Relaxed structures from a DFT study of these cases:
- solid Ru(C5Me5)(C10H11) (C10H11 has SMILES [CH2-]C(C)=Cc1ccccc1); molecular crystal, 4 formula units per primitive cell
- gaseous Ru(C5Me5)(C10H11) (C10H11 has SMILES [CH2-]C(C)=Cc1ccccc1); 4 formula units per primitive cell

They can include metastable forms, forms that only their symmetry keeps from distorting, and reference structures, such as a clean host or a free molecule. Many lattices were held, and may come from another functional.

The crystal (RuC20H26), relaxed in rev-vdW-DF2 with the lattice free:
{"group": "P2_1/c", "cell": {"a": 13.333, "b": 7.071, "c": 17.8, "beta": 104.19}, "sites": [["C", "4e", 0.035, 0.5382, 0.19], ["C", "4e", 0.0599, 0.5756, 0.1214], ["C", "4e", 0.1092, 0.0901, 0.1569], ["C", "4e", 0.1135, 0.5357, 0.2609], ["C", "4e", 0.1371, 0.0902, 0.982], ["C", "4e", 0.1649, 0.6142, 0.1181], ["C", "4e", 0.189, 0.6213, 0.0435], ["C", "4e", 0.2077, 0.1173, 0.1325], ["C", "4e", 0.2137, 0.5793, 0.2603], ["C", "4e", 0.2202, 0.1193, 0.0545], ["C", "4e", 0.2439, 0.622, 0.1903], ["C", "4e", 0.2891, 0.6149, 0.0281], ["C", "4e", 0.2937, 0.5885, 0.945], ["C", "4e", 0.3094, 0.1352, 0.1846], ["C", "4e", 0.3294, 0.139, 0.0583], ["C", "4e", 0.3307, 0.1277, 0.271], ["C", "4e", 0.3775, 0.1264, 0.991], ["C", "4e", 0.3818, 0.6133, 0.0897], ["C", "4e", 0.3844, 0.1475, 0.1394], ["C", "4e", 0.4993, 0.1542, 0.1698], ["H", "4e", 0, 0.5767, 0.0669], ["H", "4e", 0.042, 0.1404, 0.1122], ["H", "4e", 0.0452, 0.0076, 0.3091], ["H", "4e", 0.0604, 0.1276, 0.9902], ["H", "4e", 0.0927, 0.504, 0.3152], ["H", "4e", 0.0964, 0.5608, 0.6679], ["H", "4e", 0.1099, 0.1696, 0.2101], ["H", "4e", 0.1228, 0.6057, 0.9932], ["H", "4e", 0.134, 0.5596, 0.4636], ["H", "4e", 0.1502, 0.1763, 0.9337], ["H", "4e", 0.2263, 0.5106, 0.9105], ["H", "4e", 0.2726, 0.2088, 0.2923], ["H", "4e", 0.273, 0.5867, 0.315], ["H", "4e", 0.2953, 0.7278, 0.9171], ["H", "4e", 0.311, 0.7131, 0.1964], ["H", "4e", 0.3233, 0.1706, 0.9367], ["H", "4e", 0.3273, 0.52, 0.7905], ["H", "4e", 0.3645, 0.5127, 0.9414], ["H", "4e", 0.3963, 0.7223, 0.1346], ["H", "4e", 0.4011, 0.5206, 0.4833], ["H", "4e", 0.4078, 0.1838, 0.299], ["H", "4e", 0.4473, 0.2152, 0.9991], ["H", "4e", 0.4523, 0.5727, 0.072], ["H", "4e", 0.4637, 0.7298, 0.3704], ["H", "4e", 0.4672, 0.5102, 0.3218], ["H", "4e", 0.4788, 0.727, 0.2739], ["Ru", "4e", 0.2778, 0.1116, 0.6086]]}

A free molecule (20 C, 26 H and 1 Ru atoms), relaxed in rev-vdW-DF2:
47
pbc="F F F"
H 2.361 -2.546 3.318
H 3.213 -0.193 3.488
H 1.65 -3.439 1.125
H 3.183 1.291 1.517
H 1.101 2.74 -2.343
H 0.148 1.719 -3.463
H 1.89 1.917 -3.714
H -1.917 3.382 0.734
H -0.835 3.28 -0.673
H -0.169 3.146 0.969
H 0.184 1.716 2.704
H 0.116 0.01 3.173
H -1.301 1.057 3.431
H -3.455 1.375 -1.97
H -1.904 2.167 -2.321
H -2.22 0.521 -2.918
H -2.312 -2.086 2.447
H -0.532 -2.077 2.483
H -1.389 -2.976 1.212
H -2.171 -2.828 -0.889
H -2.446 -1.71 -2.237
H -3.671 -1.873 -0.958
H 0.07 -0.642 -3.252
H 1.409 -1.589 -2.472
H 2.003 -2.11 -0.897
H 2.419 1.802 -0.649
C 2.349 -1.901 2.437
C 2.832 -0.562 2.533
C 1.937 -2.388 1.222
C 2.821 0.261 1.44
C 1.11 1.814 -2.939
C -1.023 2.872 0.331
C -0.47 0.832 2.738
C -2.368 1.203 -2.067
C -1.406 -2.058 1.815
C -2.584 -1.845 -1.155
C 0.809 -0.679 -2.441
C 1.917 -1.576 0.044
C 2.12 0.775 -0.887
C 2.328 -0.191 0.164
C 1.386 0.591 -2.097
C -1.222 1.389 0.293
C -0.985 0.478 1.38
C -1.807 0.637 -0.801
C -1.413 -0.835 0.957
C -1.926 -0.747 -0.379
Ru 0.171 -0.123 -0.432

A free molecule (20 C, 26 H and 1 Ru atoms), relaxed in rev-vdW-DF2:
47
pbc="F F F"
H -1.029 -3.012 -3.598
H 1.472 -2.947 -3.417
H -2.352 -0.997 -3.05
H 2.608 -0.945 -2.529
H 1.266 3.514 1.009
H 2.122 4.041 -0.45
H 2.692 2.6 0.431
H 2.373 -0.83 3.062
H 2.556 0.72 2.211
H 2.901 -0.803 1.363
H 1.957 -2.538 0.239
H 0.444 -3.101 -0.488
H 0.831 -3.531 1.196
H -0.388 1.471 3.926
H 0.916 2.111 2.904
H -0.774 2.552 2.571
H -3.108 -1.585 -0.151
H -2.538 -2.896 0.911
H -1.795 -2.655 -0.689
H -3.545 0.371 0.872
H -2.805 1.717 1.759
H -3.301 0.248 2.631
H -0.891 3.192 0.08
H -1.136 2.592 -1.617
H -1.209 1.109 -2.564
H 2.544 1.097 -1.361
C -0.537 -2.117 -3.211
C 0.885 -2.08 -3.106
C -1.271 -1.003 -2.888
C 1.518 -0.968 -2.619
C 1.793 3.151 0.115
C 2.229 -0.323 2.09
C 0.892 -2.724 0.443
C -0.114 1.73 2.887
C -2.214 -2.131 0.183
C -2.854 0.621 1.69
C -0.545 2.506 -0.704
C -0.661 0.189 -2.386
C 1.464 1.24 -1.483
C 0.776 0.195 -2.2
C 0.878 2.311 -0.744
C 0.801 -0.403 1.65
C 0.201 -1.489 0.922
C -0.249 0.539 1.992
C -1.212 -1.215 0.806
C -1.5 0.026 1.465
Ru -0.089 0.448 -0.151
